Relaxed structures from a DFT study of these cases:
- F in place of one Si atom in the top plane of the Si/Ti-terminated TiSi(210) surface; axes b < c < a
- F in place of one Si atom 0.7 Å below the Si/Ti-terminated TiSi(210) surface; axes b < c < a
- F in place of one Si atom 3.4 Å below the Si/Ti-terminated TiSi(210) surface; axes b < c < a
- F in place of one Si atom 5.0 Å below the Si/Ti-terminated TiSi(210) surface; axes b < c < a

They can include metastable forms, forms that only their symmetry keeps from distorting, and reference structures, such as a clean host or a free molecule. Many lattices were held, and may come from another functional. Learned potentials proposed many of the starting structures, and made any amorphous part.

A slab (1 F, 39 Si and 40 Ti atoms), relaxed in rev-vdW-DF2 with the first 24 atoms held:
80
Lattice="10.9641 0 0 -4.5495 8.8918 0 0 0 24" pbc="T T F"
Si 2.249 3.132 5.5
Si 7.063 4.437 5.5
Si -0.026 7.578 5.5
Si 4.788 8.883 5.5
Ti 0.701 1.08 5.642
Ti 4.493 4.382 5.642
Ti -1.574 5.526 5.642
Ti 2.218 8.828 5.642
Ti 3.853 1.25 6.136
Ti 8.75 2.393 6.136
Ti 1.578 5.696 6.136
Ti 6.475 6.839 6.136
Si 6.18 2.338 6.278
Si 0.03 3.644 6.278
Si 3.905 6.785 6.278
Si -2.245 8.089 6.278
Si -0.157 1.901 7.926
Si 4.657 3.206 7.926
Si -2.432 6.347 7.926
Si 2.382 7.652 7.926
Ti 2.087 3.151 8.068
Ti 6.984 4.295 8.068
Ti -0.188 7.597 8.068
Ti 4.709 8.741 8.068
Ti 1.444 0.031 8.576
Ti 6.349 1.151 8.578
Ti -0.833 4.475 8.574
Ti 4.075 5.599 8.568
Si 3.772 1.111 8.704
Si 8.591 2.404 8.698
Si 1.495 5.559 8.694
Si 6.317 6.855 8.698
Si 8.407 0.676 10.371
Si 2.263 1.978 10.369
Si 6.133 5.126 10.361
Si -0.015 6.423 10.361
Ti -0.314 1.917 10.495
Ti 4.593 3.066 10.493
Ti -2.588 6.367 10.494
Ti 2.302 7.514 10.498
Ti 7.742 3.239 10.97
Ti 1.676 4.387 10.967
Ti 5.475 7.688 10.978
Ti -0.594 8.832 10.991
Si 6.193 1.188 11.149
Si -0.89 4.32 11.136
Si 3.92 5.646 11.133
Si -3.161 8.771 11.143
Si 3.738 3.887 12.73
Si -2.416 5.211 12.749
Si -0.138 0.766 12.763
Si 1.474 8.33 12.789
Ti -0.077 6.26 12.939
Ti 8.236 0.723 12.972
Ti 2.203 1.815 12.964
Ti 5.961 5.173 12.954
Ti 5.326 2.021 13.413
Ti -0.748 3.146 13.44
Ti 3.061 6.435 13.441
Ti -3.011 7.604 13.436
Si 7.616 3.157 13.527
Si 1.532 4.332 13.533
Si 5.353 7.603 13.551
Si -0.726 8.805 13.566
Ti 3.577 4.016 15.207
Ti -0.2 0.632 15.271
Ti -2.509 5.04 15.255
Si -1.006 7.079 15.329
Ti 1.251 8.38 15.349
Si 6.128 3.847 15.376
Si 3.888 8.385 15.436
Si 1.385 2.676 15.469
Ti 7.933 1.959 15.664
Ti 0.685 5.257 15.679
Ti 5.602 6.334 15.688
Ti 3.093 0.747 15.782
Si -0.883 3.176 16.108
Si 2.949 6.317 16.111
Si -3.194 7.633 16.107
F 4.83 0.649 16.756

A slab (1 F, 39 Si and 40 Ti atoms), relaxed in rev-vdW-DF2 with the first 24 atoms held:
80
Lattice="10.9641 0 0 -4.5495 8.8918 0 0 0 24" pbc="T T F"
Si 2.249 3.132 5.5
Si 7.063 4.437 5.5
Si -0.026 7.578 5.5
Si 4.788 8.883 5.5
Ti 0.701 1.08 5.642
Ti 4.493 4.382 5.642
Ti -1.574 5.526 5.642
Ti 2.218 8.828 5.642
Ti 3.853 1.25 6.136
Ti 8.75 2.393 6.136
Ti 1.578 5.696 6.136
Ti 6.475 6.839 6.136
Si 6.18 2.338 6.278
Si 0.03 3.644 6.278
Si 3.905 6.785 6.278
Si -2.245 8.089 6.278
Si -0.157 1.901 7.926
Si 4.657 3.206 7.926
Si -2.432 6.347 7.926
Si 2.382 7.652 7.926
Ti 2.087 3.151 8.068
Ti 6.984 4.295 8.068
Ti -0.188 7.597 8.068
Ti 4.709 8.741 8.068
Ti 1.444 0.03 8.578
Ti 6.35 1.151 8.577
Ti -0.834 4.476 8.579
Ti 4.075 5.599 8.565
Si 3.771 1.111 8.705
Si 8.59 2.409 8.702
Si 1.493 5.56 8.693
Si 6.318 6.852 8.692
Si 8.408 0.676 10.366
Si 2.264 1.98 10.374
Si 6.135 5.12 10.354
Si -0.016 6.426 10.368
Ti -0.313 1.921 10.494
Ti 4.593 3.062 10.492
Ti -2.59 6.365 10.496
Ti 2.306 7.513 10.494
Ti 7.742 3.235 10.988
Ti 1.675 4.392 10.963
Ti 5.479 7.688 10.959
Ti -0.592 8.834 10.996
Si 6.196 1.187 11.147
Si -0.893 4.325 11.147
Si 3.923 5.642 11.124
Si -3.155 8.772 11.149
Si 3.726 3.886 12.725
Si -0.141 0.771 12.753
Si -2.417 5.213 12.766
Si 1.481 8.319 12.774
Ti 5.967 5.151 12.94
Ti 8.238 0.711 12.962
Ti 2.198 1.813 12.982
Ti -0.092 6.271 12.96
Ti 5.334 2.026 13.405
Ti -0.753 3.148 13.442
Ti 3.071 6.431 13.418
Si 1.519 4.351 13.529
Ti -2.98 7.615 13.452
Si 5.392 7.58 13.511
Si 7.634 3.142 13.573
Si -0.693 8.815 13.591
Ti 3.56 3.981 15.201
Ti -0.17 0.637 15.261
Si 6.116 3.858 15.34
Ti -2.502 5.083 15.273
Si 3.988 8.314 15.33
Ti 1.403 8.391 15.321
Si -0.946 7.19 15.45
Si 1.302 2.746 15.464
Ti 2.863 0.81 15.678
Ti 7.783 1.829 15.734
Ti 0.665 5.273 15.689
Ti 5.621 6.314 15.667
Si -0.973 3.165 16.1
Si 2.971 6.292 16.087
Si -3.209 7.626 16.118
F 6.271 0.906 16.742

A slab (1 F, 39 Si and 40 Ti atoms), relaxed in rev-vdW-DF2 with the first 24 atoms held:
80
Lattice="10.9641 0 0 -4.5495 8.8918 0 0 0 24" pbc="T T F"
Si 2.249 3.132 5.5
Si 7.063 4.437 5.5
Si -0.026 7.578 5.5
Si 4.788 8.883 5.5
Ti 0.701 1.08 5.642
Ti 4.493 4.382 5.642
Ti -1.574 5.526 5.642
Ti 2.218 8.828 5.642
Ti 3.853 1.25 6.136
Ti 8.75 2.393 6.136
Ti 1.578 5.696 6.136
Ti 6.475 6.839 6.136
Si 6.18 2.338 6.278
Si 0.03 3.644 6.278
Si 3.905 6.785 6.278
Si -2.245 8.089 6.278
Si -0.157 1.901 7.926
Si 4.657 3.206 7.926
Si -2.432 6.347 7.926
Si 2.382 7.652 7.926
Ti 2.087 3.151 8.068
Ti 6.984 4.295 8.068
Ti -0.188 7.597 8.068
Ti 4.709 8.741 8.068
Ti 1.444 0.03 8.579
Ti 6.352 1.151 8.573
Ti -0.834 4.475 8.575
Ti 4.075 5.597 8.57
Si 3.771 1.112 8.701
Si 8.591 2.408 8.699
Si 1.496 5.558 8.696
Si 6.316 6.854 8.695
Si 8.412 0.682 10.37
Si 2.264 1.978 10.373
Si 6.135 5.125 10.362
Si -0.012 6.428 10.358
Ti -0.312 1.927 10.495
Ti 4.589 3.065 10.491
Ti -2.594 6.367 10.494
Ti 2.312 7.516 10.499
Ti 7.747 3.248 10.975
Ti 1.677 4.387 10.972
Ti 5.474 7.687 10.968
Ti -0.587 8.837 10.987
Si 6.202 1.198 11.141
Si -0.889 4.332 11.141
Si 3.924 5.64 11.135
Si -3.157 8.769 11.151
Si 3.748 3.881 12.745
Si -0.143 0.775 12.761
Si -2.386 5.25 12.781
Si 1.472 8.342 12.776
Ti 5.97 5.162 12.95
Ti -0.034 6.258 12.902
Ti 8.235 0.733 12.969
Ti 2.201 1.809 12.974
Ti 5.337 2.003 13.425
Ti -0.733 3.168 13.43
Ti 3.055 6.443 13.423
Si 7.643 3.18 13.547
Ti -3.02 7.612 13.463
Si 5.348 7.608 13.536
Si 1.549 4.336 13.555
Si -0.725 8.732 13.576
Ti 3.626 3.871 15.248
Ti -0.219 0.663 15.275
Ti -2.538 5.164 15.28
Ti 1.287 8.285 15.314
Si 6.197 3.907 15.446
Si 3.893 8.364 15.432
Si 1.331 2.74 15.464
Ti 2.918 0.75 15.679
Ti 7.9 1.921 15.687
Ti 0.666 5.4 15.662
Ti 5.603 6.354 15.67
Si 5.251 1.8 16.076
Si -0.913 3.269 16.101
Si 3.054 6.227 16.068
Si -3.237 7.638 16.077
F 0.028 7.126 16.436

A slab (1 F, 39 Si and 40 Ti atoms), relaxed in rev-vdW-DF2 with the first 24 atoms held:
80
Lattice="10.9641 0 0 -4.5495 8.8918 0 0 0 24" pbc="T T F"
Si 2.249 3.132 5.5
Si 7.063 4.437 5.5
Si -0.026 7.578 5.5
Si 4.788 8.883 5.5
Ti 0.701 1.08 5.642
Ti 4.493 4.382 5.642
Ti -1.574 5.526 5.642
Ti 2.218 8.828 5.642
Ti 3.853 1.25 6.136
Ti 8.75 2.393 6.136
Ti 1.578 5.696 6.136
Ti 6.475 6.839 6.136
Si 6.18 2.338 6.278
Si 0.03 3.644 6.278
Si 3.905 6.785 6.278
Si -2.245 8.089 6.278
Si -0.157 1.901 7.926
Si 4.657 3.206 7.926
Si -2.432 6.347 7.926
Si 2.382 7.652 7.926
Ti 2.087 3.151 8.068
Ti 6.984 4.295 8.068
Ti -0.188 7.597 8.068
Ti 4.709 8.741 8.068
Ti 1.444 0.028 8.575
Ti 6.352 1.151 8.572
Ti -0.833 4.476 8.578
Ti 4.076 5.596 8.573
Si 3.772 1.111 8.699
Si 8.591 2.411 8.701
Si 1.496 5.559 8.695
Si 6.317 6.852 8.696
Si 8.412 0.684 10.366
Si 2.264 1.975 10.366
Si 6.136 5.124 10.368
Si -0.011 6.429 10.362
Ti -0.312 1.931 10.49
Ti 4.586 3.067 10.49
Ti -2.593 6.359 10.507
Ti 2.316 7.518 10.491
Ti 7.749 3.249 10.986
Ti 1.679 4.383 10.964
Ti 5.468 7.684 10.964
Ti -0.591 8.837 10.989
Si 6.2 1.205 11.138
Si -0.892 4.338 11.149
Si 3.921 5.638 11.141
Si -3.158 8.763 11.14
Si -0.143 0.765 12.737
Si 3.757 3.876 12.754
Si -2.376 5.255 12.829
Si 1.474 8.34 12.751
Ti -0.033 6.257 12.913
Ti 8.234 0.737 12.956
Ti 2.209 1.797 12.956
Ti 5.975 5.166 12.959
Ti 5.354 2.005 13.434
Ti -0.727 3.149 13.421
Ti 3.041 6.44 13.43
Si 1.551 4.327 13.532
Ti -3.025 7.622 13.457
Si 5.341 7.601 13.528
Si 7.653 3.189 13.567
Si -0.714 8.725 13.59
Ti -0.245 0.663 15.234
Ti 3.629 3.906 15.263
Ti 1.333 8.363 15.253
Si 1.338 2.726 15.428
Ti -2.377 5.205 15.376
Si 3.885 8.358 15.413
Si 6.239 3.942 15.462
Ti 2.923 0.781 15.662
Ti 7.863 1.885 15.685
Ti 0.605 5.281 15.652
Ti 5.583 6.373 15.686
Si 5.236 1.831 16.092
Si -0.914 3.104 16.059
Si 2.936 6.259 16.098
Si -3.285 7.698 16.064
F -0.859 6.194 16.522

A slab (1 F, 39 Si and 40 Ti atoms), relaxed in rev-vdW-DF2 with the first 24 atoms held:
80
Lattice="10.9641 0 0 -4.5495 8.8918 0 0 0 24" pbc="T T F"
Si 2.249 3.132 5.5
Si 7.063 4.437 5.5
Si -0.026 7.578 5.5
Si 4.788 8.883 5.5
Ti 0.701 1.08 5.642
Ti 4.493 4.382 5.642
Ti -1.574 5.526 5.642
Ti 2.218 8.828 5.642
Ti 3.853 1.25 6.136
Ti 8.75 2.393 6.136
Ti 1.578 5.696 6.136
Ti 6.475 6.839 6.136
Si 6.18 2.338 6.278
Si 0.03 3.644 6.278
Si 3.905 6.785 6.278
Si -2.245 8.089 6.278
Si -0.157 1.901 7.926
Si 4.657 3.206 7.926
Si -2.432 6.347 7.926
Si 2.382 7.652 7.926
Ti 2.087 3.151 8.068
Ti 6.984 4.295 8.068
Ti -0.188 7.597 8.068
Ti 4.709 8.741 8.068
Ti 1.443 0.024 8.581
Ti 6.347 1.146 8.567
Ti -0.829 4.473 8.586
Ti 4.083 5.598 8.572
Si 3.768 1.114 8.694
Si 8.589 2.406 8.686
Si 1.495 5.562 8.692
Si 6.323 6.85 8.707
Si 8.402 0.679 10.361
Si 2.261 1.99 10.361
Si 6.168 5.126 10.398
Si -0.028 6.412 10.376
Ti -0.317 1.939 10.478
Ti 4.583 3.076 10.484
Ti -2.576 6.37 10.529
Ti 2.296 7.509 10.495
Ti 7.744 3.224 10.94
Ti 1.676 4.402 10.957
Ti 5.476 7.697 10.971
Ti -0.602 8.845 10.971
Si 6.189 1.197 11.133
Si 3.931 5.651 11.138
Si -3.17 8.793 11.141
Si -0.935 4.345 11.18
Si -0.169 0.814 12.739
Si 3.745 3.898 12.744
Si 1.455 8.321 12.754
Ti 8.219 0.728 12.949
Ti 2.175 1.86 12.956
Ti 5.96 5.179 12.974
F -2.463 5.962 13
Ti -0.177 6.277 12.973
Ti 5.365 2.033 13.428
Ti -0.717 3.166 13.421
Ti 3.082 6.467 13.433
Si 7.673 3.223 13.477
Si 1.535 4.39 13.515
Si 5.362 7.637 13.537
Ti -3.021 7.8 13.496
Si -0.721 8.856 13.554
Ti -2.464 5.171 15.055
Ti 3.621 3.968 15.249
Ti -0.22 0.708 15.253
Ti 1.341 8.418 15.268
Si 1.306 2.8 15.433
Si 6.23 3.963 15.381
Si 3.917 8.406 15.437
Si -0.948 7.284 15.501
Ti 7.881 1.958 15.646
Ti 0.63 5.34 15.622
Ti 2.948 0.915 15.7
Ti 5.611 6.396 15.676
Si 5.264 1.894 16.097
Si -0.954 3.28 16.06
Si 2.963 6.318 16.09
Si -3.211 7.698 16.104

A slab (1 F, 39 Si and 40 Ti atoms), relaxed in rev-vdW-DF2 with the first 24 atoms held:
80
Lattice="10.9641 0 0 -4.5495 8.8918 0 0 0 24" pbc="T T F"
Si 2.249 3.132 5.5
Si 7.063 4.437 5.5
Si -0.026 7.578 5.5
Si 4.788 8.883 5.5
Ti 0.701 1.08 5.642
Ti 4.493 4.382 5.642
Ti -1.574 5.526 5.642
Ti 2.218 8.828 5.642
Ti 3.853 1.25 6.136
Ti 8.75 2.393 6.136
Ti 1.578 5.696 6.136
Ti 6.475 6.839 6.136
Si 6.18 2.338 6.278
Si 0.03 3.644 6.278
Si 3.905 6.785 6.278
Si -2.245 8.089 6.278
Si -0.157 1.901 7.926
Si 4.657 3.206 7.926
Si -2.432 6.347 7.926
Si 2.382 7.652 7.926
Ti 2.087 3.151 8.068
Ti 6.984 4.295 8.068
Ti -0.188 7.597 8.068
Ti 4.709 8.741 8.068
Ti 1.443 0.025 8.581
Ti 6.347 1.146 8.565
Ti -0.832 4.473 8.594
Ti 4.081 5.599 8.575
Si 3.768 1.113 8.695
Si 8.588 2.406 8.684
Si 1.493 5.561 8.694
Si 6.323 6.851 8.705
Si 8.404 0.682 10.357
Si 2.262 1.991 10.361
Si 6.159 5.122 10.384
Si -0.032 6.413 10.377
Ti -0.319 1.955 10.482
Ti 4.586 3.072 10.487
Ti -2.59 6.369 10.529
Ti 2.301 7.507 10.494
Ti 7.74 3.219 10.934
Ti 1.676 4.402 10.964
Ti 5.471 7.704 10.965
Ti -0.602 8.837 10.971
Si 6.188 1.192 11.129
Si 3.937 5.651 11.145
Si -3.173 8.797 11.142
Si -0.948 4.371 11.202
Si -0.168 0.824 12.743
Si 3.772 3.904 12.752
Si 1.473 8.328 12.753
Ti 8.224 0.717 12.944
Ti 2.189 1.854 12.956
Ti 6.035 5.205 12.973
F -2.764 5.913 12.968
Ti -0.067 6.28 12.966
Ti 5.367 2.023 13.427
Ti -0.711 3.18 13.425
Ti 3.078 6.464 13.434
Si 7.68 3.187 13.475
Si 1.561 4.368 13.526
Si 5.351 7.642 13.539
Ti -3.039 7.799 13.497
Si -0.718 8.838 13.541
Ti -2.478 5.153 15.026
Ti -0.222 0.701 15.255
Ti 3.625 3.956 15.254
Ti 1.338 8.401 15.263
Si 1.312 2.786 15.441
Si 6.226 3.95 15.385
Si -0.965 7.252 15.429
Si 3.914 8.399 15.442
Ti 0.637 5.329 15.624
Ti 2.951 0.892 15.691
Ti 7.882 1.95 15.653
Ti 5.603 6.389 15.676
Si 5.265 1.876 16.094
Si -0.954 3.277 16.061
Si 2.967 6.309 16.096
Si -3.214 7.686 16.104

A slab (1 F, 39 Si and 40 Ti atoms), relaxed in rev-vdW-DF2 with the first 24 atoms held:
80
Lattice="10.9641 0 0 -4.5495 8.8918 0 0 0 24" pbc="T T F"
Si 2.249 3.132 5.5
Si 7.063 4.437 5.5
Si -0.026 7.578 5.5
Si 4.788 8.883 5.5
Ti 0.701 1.08 5.642
Ti 4.493 4.382 5.642
Ti -1.574 5.526 5.642
Ti 2.218 8.828 5.642
Ti 3.853 1.25 6.136
Ti 8.75 2.393 6.136
Ti 1.578 5.696 6.136
Ti 6.475 6.839 6.136
Si 6.18 2.338 6.278
Si 0.03 3.644 6.278
Si 3.905 6.785 6.278
Si -2.245 8.089 6.278
Si -0.157 1.901 7.926
Si 4.657 3.206 7.926
Si -2.432 6.347 7.926
Si 2.382 7.652 7.926
Ti 2.087 3.151 8.068
Ti 6.984 4.295 8.068
Ti -0.188 7.597 8.068
Ti 4.709 8.741 8.068
Ti 1.435 0.019 8.578
Ti 6.347 1.158 8.574
Ti -0.829 4.48 8.573
Ti 4.091 5.591 8.565
Si 3.766 1.111 8.688
Si 8.595 2.408 8.696
Si 1.508 5.56 8.704
Si 6.312 6.831 8.717
Si 8.407 0.694 10.367
Si 2.263 1.961 10.359
Si 6.063 5.124 10.392
Si -0.022 6.418 10.361
Ti -0.307 1.906 10.492
Ti 4.579 3.057 10.474
Ti -2.603 6.34 10.494
Ti 2.232 7.602 10.452
Ti 7.766 3.258 10.969
Ti 1.687 4.361 10.957
Ti 5.415 7.644 10.982
Ti -0.589 8.84 10.968
Si 6.192 1.236 11.147
Si -0.862 4.308 11.138
Si -3.167 8.748 11.134
F 3.59 6.375 11.181
Si -0.123 0.754 12.747
Si 3.781 3.925 12.684
Si -2.378 5.21 12.76
Si 1.484 8.353 12.752
Ti -0.042 6.261 12.95
Ti 8.269 0.727 12.969
Ti 2.22 1.809 12.954
Ti 6.022 5.151 12.994
Ti -0.695 3.148 13.431
Ti 3.09 6.458 13.352
Ti -2.983 7.594 13.436
Ti 5.352 2.006 13.454
Si 7.668 3.153 13.546
Si 1.601 4.342 13.513
Si 5.388 7.578 13.541
Si -0.71 8.785 13.542
Ti 3.653 3.904 15.223
Ti -0.164 0.634 15.256
Ti -2.427 5.081 15.269
Ti 1.373 8.352 15.256
Si 1.363 2.725 15.43
Si 6.235 3.911 15.444
Si -0.917 7.173 15.442
Si 3.956 8.357 15.427
Ti 2.994 0.83 15.689
Ti 7.927 1.903 15.686
Ti 0.727 5.276 15.654
Ti 5.651 6.346 15.695
Si 5.294 1.825 16.114
Si -0.874 3.187 16.098
Si 3.028 6.263 16.068
Si -3.157 7.638 16.107
